Relaxed point defects in SeO2 (Pmc21)

Each is one defect in a periodic cell, named by the atoms that it adds and removes. Nearby atoms may have rearranged, and its site needn't be the most stable one. Unless it was free, the lattice is the bulk crystal's, which may come from another functional.

As in place of one Se atom (AsO48Se23, charge -1), loosely relaxed in r2SCAN+rVV10:
72
Lattice="-5.0816 -4.4872 -7.329 5.0816 -4.4872 -7.329 0 -8.9745 7.329" pbc="T T T"
Se 0.044 -9.595 -11.015
O -1.296 -8.438 -10.699
O 1.286 -8.337 -10.701
O -0.075 -14.672 -9.568
O 0.03 -10.208 -9.486
Se -2.442 -10.095 -8.28
Se 2.457 -5.663 -8.231
Se -2.729 -5.607 -8.169
O 2.37 -7.277 -7.902
O -2.757 -7.227 -7.843
As -0.169 -17.309 -7.361
Se -0.008 -12.909 -7.424
Se 0.113 -8.394 -7.382
O -1.278 -14.152 -7.112
O 1.265 -14.163 -7.106
O 1.321 -9.698 -7.107
O 3.731 -5.268 -7.106
O -1.323 -5.244 -7.081
O -1.232 -9.572 -7.04
O 1.204 -5.11 -7.033
O -3.876 -5.043 -6.964
O -0.001 -12.278 -5.911
O 0.138 -7.792 -5.852
O -0.32 -16.814 -5.687
Se 2.833 -3.338 -4.776
Se -2.5 -12.338 -4.609
Se 2.584 -12.341 -4.606
Se -2.59 -7.823 -4.624
Se 2.486 -7.844 -4.649
Se -2.533 -3.358 -4.594
O -2.268 -15.209 -4.375
O -2.508 -10.734 -4.279
O 2.629 -10.736 -4.28
O 2.464 -6.25 -4.318
O -2.624 -6.234 -4.262
Se 0.037 -14.056 -3.742
Se -0.041 -9.541 -3.708
Se 0.121 -4.929 -3.733
O 3.816 -8.264 -3.472
O 1.303 -3.702 -3.498
O -1.24 -12.801 -3.414
O 1.29 -12.759 -3.429
O -3.794 -8.377 -3.399
O 1.293 -8.376 -3.386
O -1.267 -8.261 -3.438
O -1.27 -3.749 -3.402
O 0.034 -14.696 -2.24
O -0.061 -10.148 -2.177
O 0.082 -5.574 -2.203
Se -2.522 -10.103 -0.978
Se 2.485 -10.102 -0.95
Se -2.424 -5.607 -0.949
O -2.484 -11.701 -0.667
O 2.422 -11.695 -0.595
O -2.407 -7.215 -0.619
O 2.665 -7.212 -0.615
Se -0.111 -12.912 -0.084
Se 0.124 -3.884 -0.059
Se -0.029 -8.345 -0.041
O 1.32 -5.199 0.227
O -1.283 -9.597 0.252
O 1.27 -9.562 0.281
O -1.219 -5.095 0.278
O -0.16 -12.21 1.393
O -0.036 -7.744 1.487
O 0.131 -3.296 1.476
O -2.603 -10.716 3.014
Se 0.038 -9.594 3.624
Se -0.046 -5.07 3.576
O -1.258 -8.379 3.936
O 1.303 -8.332 3.91
O 0.043 -10.21 5.139

As in place of one Se atom (AsO48Se23, charge +1), loosely relaxed in r2SCAN+rVV10:
72
Lattice="-5.0816 -4.4872 -7.329 5.0816 -4.4872 -7.329 0 -8.9745 7.329" pbc="T T T"
Se 0.046 -9.337 -11.26
O 1.245 -7.955 -11.072
O -1.199 -8.047 -10.962
O 0.105 -9.983 -9.771
O -0.026 -14.569 -9.367
Se 2.329 -5.898 -8.381
Se -2.316 -5.825 -8.248
O 2.121 -7.484 -8.078
O -2.253 -7.433 -7.974
Se -0.049 -8.597 -7.426
O 3.822 -5.776 -7.349
Se -0.051 -13.047 -7.242
O -1.248 -9.96 -7.165
O 1.225 -9.864 -7.076
O -3.718 -5.514 -7.102
O -1.206 -5.233 -6.963
O 1.36 -5.181 -7.035
O -0.216 -16.676 -6.94
O -1.365 -14.189 -6.909
O 1.268 -14.206 -6.923
O -0.085 -7.944 -5.923
O -0.026 -12.402 -5.688
Se -2.302 -12.136 -4.681
Se -2.343 -3.156 -4.684
Se 2.398 -12.2 -4.585
Se 2.649 -7.708 -4.601
Se 2.427 -3.206 -4.647
Se -2.548 -7.761 -4.538
O 2.77 -6.098 -4.355
O -2.144 -10.567 -4.29
O 2.35 -10.61 -4.257
O -2.598 -6.15 -4.279
Se 0.075 -9.327 -3.678
Se -0.002 -14.023 -3.637
O -3.815 -12.315 -3.587
Se 0.008 -5.026 -3.609
O 1.278 -7.979 -3.464
O 3.774 -12.548 -3.357
O -1.279 -3.793 -3.351
O -1.325 -12.854 -3.327
O 1.258 -12.79 -3.292
O -3.756 -8.28 -3.264
O 3.787 -8.268 -3.29
O -1.234 -8.126 -3.348
O 1.326 -3.829 -3.333
O -0.005 -14.642 -2.095
O 0.141 -9.927 -2.141
O -0.011 -5.6 -2.067
Se -2.645 -10.245 -0.918
Se 2.439 -10.12 -0.868
Se -2.52 -5.761 -0.868
Se 2.453 -5.764 -0.932
O -2.602 -11.848 -0.671
O 2.29 -11.718 -0.648
O 2.335 -7.359 -0.602
O -2.454 -7.357 -0.496
Se 0.054 -12.946 0.007
Se -0.134 -8.52 0.023
Se 0.001 -4.013 0.082
O -1.291 -9.865 0.236
O 1.214 -9.617 0.397
O -1.307 -5.195 0.387
O 1.295 -5.202 0.378
O 0.076 -12.337 1.539
O -0.243 -7.928 1.596
O 0.01 -3.392 1.616
O 2.352 -10.594 3.07
O -2.243 -10.55 3.062
Se 0.048 -9.053 3.505
Se 0.01 -4.972 3.763
O 0.237 -9.603 5.233
As 0.008 -9.1 6.928

As in place of one Se atom (AsO48Se23, atomic moments summing to 0.8 μB), loosely relaxed in r2SCAN+rVV10:
72
Lattice="-5.0816 -4.4872 -7.329 5.0816 -4.4872 -7.329 0 -8.9745 7.329" pbc="T T T"
Se -0.129 -9.613 -11.024
O -1.322 -8.276 -10.774
O 1.205 -8.482 -10.651
O 0.064 -14.65 -9.526
O -0.184 -10.239 -9.505
Se -2.381 -5.644 -8.298
Se 2.662 -5.58 -8.237
O -2.375 -7.239 -7.946
O 2.698 -7.176 -7.903
Se -0.044 -12.906 -7.38
Se 0.016 -8.425 -7.39
Se 0.183 -17.389 -7.349
O -1.274 -14.202 -7.094
O 1.266 -14.109 -7.064
O -1.267 -9.653 -7.066
O 1.29 -9.667 -7.091
O -3.732 -5.245 -7.13
O 1.333 -5.169 -7.089
O -1.211 -5.085 -7.044
O 3.882 -5.004 -6.975
O -0.059 -12.286 -5.86
O 0.028 -7.792 -5.877
O 0.317 -16.79 -5.791
Se -2.544 -12.336 -4.569
Se 2.516 -12.318 -4.595
Se -2.507 -7.85 -4.636
Se 2.571 -7.847 -4.628
As -2.79 -3.282 -4.559
Se 2.436 -3.341 -4.606
O 2.519 -10.713 -4.28
O -2.484 -6.244 -4.342
O 2.598 -6.244 -4.312
O 2.248 -15.102 -4.232
O -2.553 -10.73 -4.245
Se -0.136 -5.033 -3.773
Se 0.01 -14.047 -3.714
Se 0.034 -9.547 -3.707
O -1.32 -3.722 -3.556
O -1.302 -12.808 -3.369
O 1.225 -12.756 -3.398
O 3.773 -12.779 -3.378
O -3.797 -8.27 -3.438
O -1.265 -8.336 -3.405
O 1.285 -8.272 -3.43
O 3.817 -8.348 -3.409
O 1.219 -3.879 -3.395
O -0.182 -5.652 -2.251
O 0.01 -14.671 -2.192
O 0.053 -10.149 -2.18
Se -2.572 -10.117 -0.951
Se 2.49 -10.104 -0.954
Se -2.517 -5.641 -0.973
Se 2.574 -5.648 -0.969
O -2.512 -7.243 -0.652
O -2.588 -11.724 -0.622
O 2.445 -11.709 -0.642
O 2.562 -7.249 -0.645
Se 0.106 -12.85 -0.068
Se 0.02 -3.931 -0.076
Se -0.045 -8.391 -0.034
O -1.282 -9.681 0.243
O -1.264 -5.159 0.241
O 1.279 -5.188 0.223
O 1.273 -9.587 0.28
O 0.13 -12.205 1.435
O 0.033 -3.304 1.441
O -0.068 -7.782 1.488
O 2.43 -10.72 3.09
Se -0.035 -9.539 3.649
Se 0.042 -5.066 3.609
O 1.24 -8.314 3.956
O -0.049 -10.154 5.175

As in place of one Se atom (AsO48Se23, charge +2, atomic moments summing to 0.9 μB), loosely relaxed in r2SCAN+rVV10:
72
Lattice="-5.0816 -4.4872 -7.329 5.0816 -4.4872 -7.329 0 -8.9745 7.329" pbc="T T T"
Se -0.378 -9.807 -11.037
O -1.399 -8.316 -10.975
O 1.079 -8.653 -10.505
O 0.174 -14.602 -9.509
O -0.459 -10.344 -9.496
Se -2.076 -5.604 -8.39
Se 2.397 -10.182 -8.186
Se 2.942 -5.509 -8.238
O -2.1 -7.206 -8.094
O 2.948 -7.112 -7.956
Se -0.073 -8.429 -7.358
Se -0.005 -12.95 -7.328
O -1.346 -9.658 -7.054
O -3.52 -5.324 -7.132
O 1.529 -5.187 -7.128
O -0.981 -5.018 -7.066
O -1.246 -14.248 -7.043
O 1.282 -14.187 -7.004
O 1.209 -9.638 -6.931
O 4.104 -4.904 -6.876
O -0.127 -7.753 -5.857
O -0.04 -12.315 -5.813
O 0.69 -16.844 -5.673
Se -2.423 -7.961 -4.672
Se 2.498 -12.261 -4.562
Se -2.551 -12.241 -4.592
Se 2.673 -7.881 -4.634
O -2.385 -6.271 -4.488
O -1.563 -3.786 -4.453
Se 2.107 -3.36 -4.527
As -3.198 -3.231 -4.358
O 2.494 -10.656 -4.258
O -2.547 -10.637 -4.264
O 2.756 -6.248 -4.338
O 2.044 -15.086 -4.012
Se -0.63 -5.308 -4.047
Se -0.021 -13.946 -3.723
Se 0.132 -9.527 -3.694
O -3.752 -8.175 -3.499
O 1.324 -8.174 -3.471
O 0.982 -4.008 -3.456
O -1.333 -12.725 -3.372
O 1.193 -12.69 -3.356
O 3.862 -8.381 -3.399
O -1.225 -8.324 -3.414
O 3.749 -12.71 -3.324
O -0.738 -5.549 -2.454
O -0.072 -14.596 -2.177
O 0.138 -10.071 -2.153
Se 2.51 -5.696 -0.951
Se -2.526 -10.136 -0.879
Se 2.513 -10.082 -0.899
O -2.5 -11.752 -0.579
O 2.452 -11.706 -0.637
O 2.528 -7.288 -0.588
O -2.659 -7.291 -0.489
Se 0.381 -12.854 -0.149
Se -0.049 -3.978 -0.091
Se -4.586 -12.99 -0.018
Se -0.03 -8.4 0.041
O -1.323 -5.217 0.226
O 1.196 -5.245 0.228
O -1.247 -9.707 0.321
O 1.299 -9.583 0.34
O 0.479 -12.153 1.378
O -0.034 -3.335 1.421
O -0.063 -7.799 1.57
O 2.26 -10.73 3.139
Se 0.131 -5.067 3.618
Se -0.021 -9.415 3.698
O 1.245 -8.201 3.966
O 0.024 -9.986 5.267

As in place of one Se atom (AsO48Se23, charge +3), loosely relaxed in r2SCAN+rVV10:
72
Lattice="-5.0816 -4.4872 -7.329 5.0816 -4.4872 -7.329 0 -8.9745 7.329" pbc="T T T"
Se 0.003 -8.933 -11.305
O -1.23 -7.729 -10.996
O 1.233 -7.724 -11.002
O 0.005 -9.606 -9.635
O -0.008 -14.532 -9.338
Se -2.289 -5.911 -8.296
Se 2.288 -5.911 -8.302
O -2.041 -7.506 -8.069
O 2.035 -7.505 -8.072
Se 0 -9.029 -7.918
O -1.228 -10.193 -7.459
O 1.228 -10.191 -7.457
Se -0.001 -13.061 -7.224
O 3.767 -5.855 -7.226
O -3.762 -5.849 -7.212
O -1.326 -14.214 -6.906
O 1.325 -14.216 -6.911
O -1.297 -5.236 -6.908
O 1.303 -5.234 -6.911
O -0.006 -17.058 -6.266
O 0.001 -12.395 -5.694
O 0.003 -9.057 -5.423
Se -2.344 -12.017 -4.673
Se 2.348 -12.025 -4.669
Se -2.298 -3.007 -4.67
Se 2.301 -3.01 -4.666
Se -2.82 -7.539 -4.618
Se 2.821 -7.534 -4.625
O -2.273 -10.428 -4.42
O 2.284 -10.434 -4.423
O -3.021 -5.958 -4.298
O 3.026 -5.952 -4.307
Se 0.004 -8.78 -3.838
Se -0.002 -13.812 -3.572
Se -0.001 -4.914 -3.591
O -3.824 -12.204 -3.541
O 3.819 -12.219 -3.526
O -1.283 -7.64 -3.515
O 1.283 -7.628 -3.523
O -1.32 -12.648 -3.284
O 1.315 -12.648 -3.282
O -3.774 -8.25 -3.263
O 3.772 -8.243 -3.266
O -1.333 -3.763 -3.296
O 1.334 -3.769 -3.294
O 0.011 -9.87 -2.65
O -0.002 -14.432 -2.013
O -0.003 -5.501 -2.019
Se -2.263 -5.935 -1.039
Se 2.261 -5.939 -1.039
Se -2.703 -10.416 -0.929
Se 2.696 -10.405 -0.925
O -2.846 -12.004 -0.639
O 2.837 -11.995 -0.642
O -2.121 -7.487 -0.582
O 2.119 -7.49 -0.58
As 0.002 -0.228 -0.156
Se -0.004 -8.9 -0.025
Se 0.001 -13.017 0.112
O -1.241 -10.197 0.144
Se 0.002 -4.019 0.075
O 1.238 -10.188 0.157
O -1.338 -5.165 0.348
O 1.338 -5.171 0.348
O -0.012 -8.288 1.523
O 0.002 -12.419 1.679
O 0.002 -3.459 1.658
O -2.135 -10.43 3.102
O 2.139 -10.434 3.107
Se 0.003 -8.903 3.641
Se -0.004 -4.976 3.778
O 0.015 -9.227 5.453

One interstitial H atom (HO48Se24, charge +1), loosely relaxed in r2SCAN+rVV10:
73
Lattice="-5.0816 -4.4872 -7.329 5.0816 -4.4872 -7.329 0 -8.9745 7.329" pbc="T T T"
Se -0.029 -9.503 -11.091
O -1.29 -8.227 -10.81
O 1.199 -8.182 -10.846
O -0.007 -10.134 -9.586
O 0.023 -14.645 -9.459
Se 2.375 -5.674 -8.301
Se -2.528 -5.64 -8.282
O 2.393 -7.256 -7.922
O -2.606 -7.218 -7.896
Se 0.014 -8.453 -7.386
Se 0.101 -12.889 -7.295
O 3.789 -5.18 -7.173
O 1.254 -9.727 -7.078
O -3.861 -5.037 -7.119
O -1.181 -14.171 -7.018
O 1.359 -14.136 -7.023
O -1.272 -9.695 -7.05
O -1.322 -5.156 -7.03
O 1.249 -5.108 -7.016
H -0.431 -15.684 -6.449
O -0.106 -16.594 -6.206
O 0.02 -7.796 -5.886
O 0.081 -12.304 -5.76
Se -2.528 -12.323 -4.567
Se 2.525 -12.309 -4.557
Se -2.561 -7.822 -4.605
Se 2.589 -7.829 -4.601
Se 2.405 -3.377 -4.571
Se -2.494 -3.315 -4.601
O -2.601 -6.212 -4.299
O 2.64 -6.219 -4.308
O -2.518 -10.728 -4.226
O 2.489 -10.716 -4.203
Se 0.016 -9.479 -3.71
Se 0.003 -14.034 -3.626
Se -0.069 -5.138 -3.636
O -3.784 -8.319 -3.359
O 3.82 -8.322 -3.364
O -1.258 -8.23 -3.416
O 1.287 -8.227 -3.405
O -1.267 -12.819 -3.327
O 1.3 -12.841 -3.312
O -1.328 -3.884 -3.337
O 1.24 -3.928 -3.307
O 0.012 -10.099 -2.186
O -0.005 -14.653 -2.09
O -0.086 -5.745 -2.11
Se -2.432 -10.089 -0.923
Se 2.626 -10.114 -0.949
Se -2.505 -5.669 -0.911
Se 2.55 -5.695 -0.903
O 2.673 -11.732 -0.683
O -2.432 -11.697 -0.632
O -2.474 -7.265 -0.547
O 2.552 -7.294 -0.54
Se 4.995 -13.016 -0.394
Se -0.063 -12.864 0.014
Se 0.111 -8.425 -0.017
Se 0.02 -3.942 -0.024
O 1.341 -9.741 0.253
O -1.192 -9.636 0.31
O 1.271 -5.202 0.287
O -1.293 -5.129 0.329
O 0.153 -7.825 1.511
O 0.046 -3.295 1.489
O -0.063 -12.294 1.557
O -2.432 -10.693 3.089
O 2.362 -10.744 3.082
Se 0.002 -9.531 3.601
Se 0.023 -5.064 3.668
O -1.242 -8.267 3.939
O 1.291 -8.322 3.965
O -0.01 -10.166 5.134

One interstitial H atom (HO48Se24, charge -1), loosely relaxed in r2SCAN+rVV10:
73
Lattice="-5.0816 -4.4872 -7.329 5.0816 -4.4872 -7.329 0 -8.9745 7.329" pbc="T T T"
Se -0.032 -9.489 -11.048
O -1.248 -8.172 -10.819
O 1.305 -8.33 -10.675
O 0.08 -14.593 -9.476
O -0.117 -10.108 -9.53
Se -2.509 -5.697 -8.273
Se 2.636 -5.566 -8.279
Se -2.469 -10.089 -8.249
O -2.544 -7.316 -8.015
O 2.829 -7.142 -7.884
Se 0.145 -17.323 -7.354
Se 0.14 -8.46 -7.364
Se 0.202 -12.722 -7.346
H -0.958 -14.385 -7.066
O 1.291 -14.203 -7.068
O 1.396 -9.718 -7.106
O -3.868 -5.298 -7.137
O 1.228 -5.315 -7.131
O -1.165 -9.659 -7.035
O -1.323 -5.306 -6.997
O 3.744 -4.832 -7.011
O 0.303 -16.789 -5.8
O 0.167 -7.837 -5.841
O 0.332 -12.222 -5.647
Se 2.192 -12.21 -4.786
Se -2.647 -12.256 -4.564
Se -2.486 -7.771 -4.562
Se 2.593 -7.801 -4.581
Se -2.548 -3.371 -4.611
Se 2.466 -3.27 -4.606
O -2.633 -10.643 -4.26
O 2.186 -10.645 -4.276
O 2.605 -6.193 -4.267
O -2.468 -6.166 -4.226
Se -0.158 -14.026 -3.737
Se 0.042 -9.493 -3.713
Se -0.017 -5.029 -3.651
O 3.718 -12.584 -3.475
O 1.251 -12.962 -3.441
O -1.326 -12.698 -3.387
O 3.825 -8.298 -3.355
O -3.77 -8.218 -3.372
O -1.236 -8.237 -3.359
O 1.3 -8.24 -3.387
O -1.247 -3.772 -3.366
O 1.297 -3.826 -3.347
O -0.154 -14.682 -2.23
O 0.038 -10.116 -2.187
O -0.003 -5.622 -2.107
O 1.823 -11.996 -0.97
Se 2.345 -10.449 -1.021
Se -2.465 -10.12 -0.862
Se -2.287 -5.587 -0.916
O -2.131 -7.171 -0.556
O 2.578 -7.201 -0.612
O -2.447 -11.73 -0.527
Se 0.098 -8.39 -0.051
Se -0.027 -13.01 -0.046
Se 0.161 -3.803 0.007
O 3.601 -10.757 0.189
O -1.196 -9.604 0.331
O 1.37 -9.648 0.271
O 1.367 -5.112 0.315
O -1.175 -4.977 0.36
O 0.171 -7.723 1.445
O 0.036 -12.386 1.481
O 0.168 -3.19 1.533
O -2.567 -10.74 2.995
O 2.419 -10.654 3.095
Se -0.223 -9.366 3.633
Se 0.068 -5.014 3.665
O 1.213 -8.248 3.971
O -0.223 -10.013 5.164

One interstitial H atom (HO48Se24, atomic moments summing to 0.8 μB), loosely relaxed in r2SCAN+rVV10:
73
Lattice="-5.0816 -4.4872 -7.329 5.0816 -4.4872 -7.329 0 -8.9745 7.329" pbc="T T T"
Se 0.002 -9.564 -11.04
O 1.205 -8.24 -10.878
O -1.309 -8.334 -10.74
O -0.091 -14.639 -9.538
O 0.065 -10.122 -9.499
Se -2.357 -5.84 -8.496
Se 2.496 -5.629 -8.266
Se -2.434 -10.143 -8.241
O 2.431 -7.237 -7.966
O -2.593 -7.359 -7.874
Se 0.003 -17.506 -7.352
Se -0.01 -12.879 -7.396
Se 0.082 -8.416 -7.337
O -1.291 -14.14 -7.124
O 1.255 -14.138 -7.079
O -1.293 -5.228 -7.143
O -1.21 -9.65 -7.008
O 1.327 -9.68 -7.044
O 3.767 -5.245 -7.03
O 1.265 -5.119 -7.046
O -3.96 -4.874 -6.507
H -0.774 -15.548 -6.412
O -0.461 -16.416 -5.999
O -0.03 -12.287 -5.868
O 0.093 -7.788 -5.818
Se -2.486 -3.359 -4.655
Se 2.679 -12.292 -4.633
Se -2.562 -7.827 -4.584
Se 2.484 -7.817 -4.616
Se 2.452 -3.428 -4.575
Se -2.467 -12.37 -4.548
O 2.705 -10.692 -4.296
O -2.42 -10.772 -4.203
O -2.575 -6.236 -4.209
O 2.422 -6.227 -4.243
Se 0.165 -14.024 -3.725
Se -0.028 -9.568 -3.692
Se -0.057 -5.105 -3.647
O 1.326 -12.684 -3.479
O 3.844 -8.208 -3.472
O -3.759 -12.817 -3.367
O -3.777 -8.365 -3.365
O 1.307 -8.391 -3.37
O -1.252 -8.293 -3.398
O -1.322 -3.847 -3.356
O -1.218 -12.918 -3.343
O 1.227 -3.879 -3.319
O 0.276 -14.656 -2.214
O -0.023 -10.181 -2.163
O -0.075 -5.729 -2.129
Se -2.534 -10.116 -0.954
Se 2.444 -10.087 -0.991
Se -2.426 -5.601 -0.889
O 2.437 -11.684 -0.671
O -2.511 -11.711 -0.628
O 2.676 -7.263 -0.597
O -2.392 -7.202 -0.534
Se -0.058 -12.921 -0.052
Se -0.039 -8.362 -0.022
Se 0.145 -3.902 -0.034
O 1.314 -5.257 0.243
O -1.282 -9.627 0.269
O 1.263 -9.588 0.283
O -1.226 -5.04 0.337
O -0.093 -12.325 1.485
O -0.036 -7.762 1.508
O 0.204 -3.27 1.476
O 2.452 -10.787 3.041
O -2.499 -10.724 2.994
Se 0.051 -9.59 3.644
Se -0.036 -5.045 3.604
O -1.234 -8.35 3.954
O 0.025 -10.235 5.148

N in place of one O atom (NO47Se24, charge -1), loosely relaxed in r2SCAN+rVV10:
72
Lattice="-5.0816 -4.4872 -7.329 5.0816 -4.4872 -7.329 0 -8.9745 7.329" pbc="T T T"
Se 0.208 -9.426 -10.998
N 1.321 -8.095 -10.656
O -1.26 -8.358 -10.644
O -0.009 -14.643 -9.539
O 0.175 -10.128 -9.467
Se 2.391 -10.114 -8.355
Se 2.579 -5.64 -8.284
Se -2.521 -5.59 -8.241
O -2.514 -7.195 -7.925
O 2.626 -7.231 -7.917
Se 0.005 -17.342 -7.397
Se 0.017 -12.86 -7.401
Se -0.085 -8.402 -7.391
O 1.248 -14.151 -7.104
O -1.297 -14.069 -7.061
O -1.308 -9.694 -7.125
O 1.263 -9.549 -7.058
O 1.276 -5.2 -7.099
O -3.809 -5.131 -7.051
O 3.81 -5.107 -7.071
O -1.271 -5.096 -7.027
O -0.024 -16.676 -5.904
O 0.05 -12.245 -5.884
O -0.112 -7.8 -5.859
Se -2.663 -12.341 -4.609
Se 2.471 -12.341 -4.594
Se -2.537 -7.841 -4.629
Se 2.527 -7.839 -4.644
Se 2.651 -3.368 -4.562
Se -2.514 -3.281 -4.508
O -2.407 -15.21 -4.28
O -2.694 -10.736 -4.273
O 2.452 -10.736 -4.268
O -2.485 -6.248 -4.285
O 2.516 -6.245 -4.326
Se -0.092 -14.043 -3.692
Se -0.011 -9.575 -3.717
Se 0.077 -5.038 -3.723
O -1.295 -12.724 -3.469
O 1.248 -12.849 -3.37
O -1.319 -8.372 -3.402
O -3.847 -8.28 -3.442
O 1.24 -8.323 -3.436
O 3.767 -8.315 -3.415
O 1.327 -3.76 -3.405
O -1.178 -3.868 -3.326
O -0.143 -14.604 -2.154
O -0.01 -10.183 -2.189
O 0.151 -5.723 -2.223
Se -2.533 -10.091 -0.963
Se 2.554 -10.085 -0.959
Se 2.461 -5.637 -0.991
O -2.723 -7.227 -0.676
O 2.45 -7.238 -0.657
O -2.504 -11.69 -0.631
O 2.573 -11.688 -0.637
Se 0.017 -8.372 -0.065
Se -0.106 -3.957 -0.094
Se 0.043 -12.873 -0.04
O 1.249 -9.653 0.228
O -1.311 -5.25 0.161
O 1.254 -5.118 0.242
O -1.301 -9.569 0.263
O -0.117 -3.338 1.43
O 0.112 -12.236 1.464
O 0.04 -7.758 1.455
O -2.286 -10.626 3.162
Se -0.121 -9.62 3.614
Se -0.019 -5.05 3.596
O 1.247 -8.408 3.943
O -1.277 -8.257 3.884
O -0.107 -10.179 5.156

N in place of one O atom (NO47Se24, charge +1), loosely relaxed in r2SCAN+rVV10:
72
Lattice="-5.0816 -4.4872 -7.329 5.0816 -4.4872 -7.329 0 -8.9745 7.329" pbc="T T T"
N 0.926 -8.109 -11.893
Se 0.021 -9.7 -11.234
O -1.326 -8.523 -10.759
O 0.506 -9.871 -9.69
O -0.159 -14.588 -9.481
Se -2.209 -5.62 -8.366
Se 2.737 -5.591 -8.212
O -2.309 -7.198 -8.013
O 2.766 -7.187 -7.894
Se 0.021 -8.464 -7.413
Se 0.002 -12.925 -7.296
O -1.171 -9.825 -7.263
O 1.257 -14.179 -7.057
O 1.337 -9.635 -7.066
O 1.383 -5.197 -7.087
O -1.123 -5.078 -7.053
O -1.297 -14.145 -6.996
O -3.66 -5.112 -6.993
O 3.93 -5.004 -6.905
O -0.089 -7.896 -5.877
O 0.02 -12.339 -5.755
O 0.205 -16.584 -5.626
Se -2.271 -3.159 -4.907
Se -2.626 -12.307 -4.593
Se -2.664 -7.883 -4.649
Se 2.36 -7.858 -4.6
Se 2.45 -12.346 -4.522
Se 2.483 -3.379 -4.522
O -2.693 -6.268 -4.422
O -2.595 -10.707 -4.289
O 2.269 -6.252 -4.319
O 2.376 -10.754 -4.182
O -2.518 -15.264 -4.062
Se -0.114 -14.039 -3.687
Se -0.15 -9.559 -3.678
Se -0.066 -5.125 -3.732
O -1.497 -3.966 -3.506
O -1.322 -12.769 -3.39
O -3.899 -8.327 -3.381
O -1.373 -8.256 -3.425
O 3.71 -8.191 -3.431
O 1.142 -3.826 -3.379
O 1.234 -12.936 -3.274
O 3.781 -12.718 -3.339
O 1.171 -8.373 -3.349
O -0.182 -10.164 -2.15
O -0.098 -5.714 -2.207
O -0.206 -14.694 -2.142
Se 2.503 -5.716 -0.998
Se -2.512 -10.082 -0.943
Se 2.547 -10.119 -0.913
Se -2.461 -5.655 -0.923
O -2.516 -11.694 -0.658
O 2.542 -11.728 -0.607
O 2.449 -7.303 -0.605
O -2.502 -7.249 -0.562
Se -4.856 -12.971 -0.056
Se 0.204 -12.843 -0.06
Se 0.024 -3.92 -0.055
Se 0.004 -8.416 0.011
O 1.355 -5.117 0.242
O 1.247 -9.697 0.281
O -1.299 -9.633 0.316
O -1.207 -5.177 0.313
O 0.077 -3.267 1.444
O 0.198 -12.224 1.459
O 0.026 -7.816 1.541
O -2.384 -10.638 3.099
Se -0.137 -5.012 3.65
Se -0.05 -9.484 3.721
O 1.245 -8.269 4.004
O -0.034 -10.051 5.281

N in place of one O atom (NO47Se24, charge +3), loosely relaxed in r2SCAN+rVV10:
72
Lattice="-5.0816 -4.4872 -7.329 5.0816 -4.4872 -7.329 0 -8.9745 7.329" pbc="T T T"
N 0.948 -8.552 -11.281
Se 0.42 -10.711 -11.125
O 0.391 -7.881 -10.493
O 0.335 -10.482 -9.515
Se 2.75 -5.645 -8.287
Se -2.439 -5.545 -8.225
O 2.705 -7.239 -7.967
O -2.341 -7.143 -7.934
Se 0.108 -17.353 -7.319
Se -0.119 -12.881 -7.326
Se 0.033 -8.415 -7.346
O -1.209 -9.691 -7.153
O 1.367 -5.186 -7.121
O -1.371 -14.15 -7.006
O 1.164 -14.124 -7.014
O 1.324 -9.626 -6.973
O -3.702 -5.131 -6.999
O 3.902 -5.134 -7.004
O -1.159 -4.956 -6.981
O 0.105 -16.716 -5.799
O -0.13 -12.246 -5.812
O -0.07 -7.801 -5.824
Se 2.008 -3.247 -5.017
Se -2.406 -3.135 -4.838
Se 2.301 -7.81 -4.655
Se 2.64 -12.306 -4.589
Se -2.536 -12.218 -4.644
Se -2.646 -8.137 -4.626
O -2.49 -10.624 -4.269
O -2.861 -6.373 -4.302
O 2.345 -6.23 -4.251
O 2.747 -10.655 -4.248
O 2.429 -15.153 -4.117
Se 4.661 -9.812 -3.766
Se 0.037 -13.834 -3.664
Se -0.087 -5.137 -3.75
Se -0.094 -9.59 -3.622
O 3.708 -8.303 -3.587
O -3.952 -8.383 -3.511
O -1.45 -3.906 -3.523
O 1.185 -3.866 -3.531
O -1.35 -12.753 -3.38
O 1.256 -12.535 -3.427
O -1.387 -8.276 -3.404
O 3.767 -12.82 -3.326
O 1.181 -8.372 -3.341
O 4.747 -10.225 -2.198
O -0.101 -5.687 -2.219
O 0.056 -14.356 -2.082
O -0.142 -10.144 -2.084
Se 2.621 -5.687 -1.049
Se -2.665 -10.095 -0.902
Se 2.389 -10.068 -0.814
Se -2.484 -5.634 -0.827
O 2.656 -7.287 -0.742
O -2.676 -11.704 -0.613
O -2.481 -7.231 -0.461
O 2.347 -11.676 -0.414
Se 0.194 -12.925 -0.192
Se 0.106 -3.952 -0.129
Se -0.184 -8.358 0.026
O 1.331 -5.272 0.125
O -1.373 -9.682 0.306
O -1.201 -5.104 0.338
O 1.172 -9.496 0.397
O 0.257 -3.291 1.357
O 0.321 -12.226 1.475
O -0.246 -7.743 1.561
O 2.205 -10.701 2.864
Se 0.067 -9.492 3.646
O 1.241 -8.158 3.882
O 0.119 -10.096 5.175
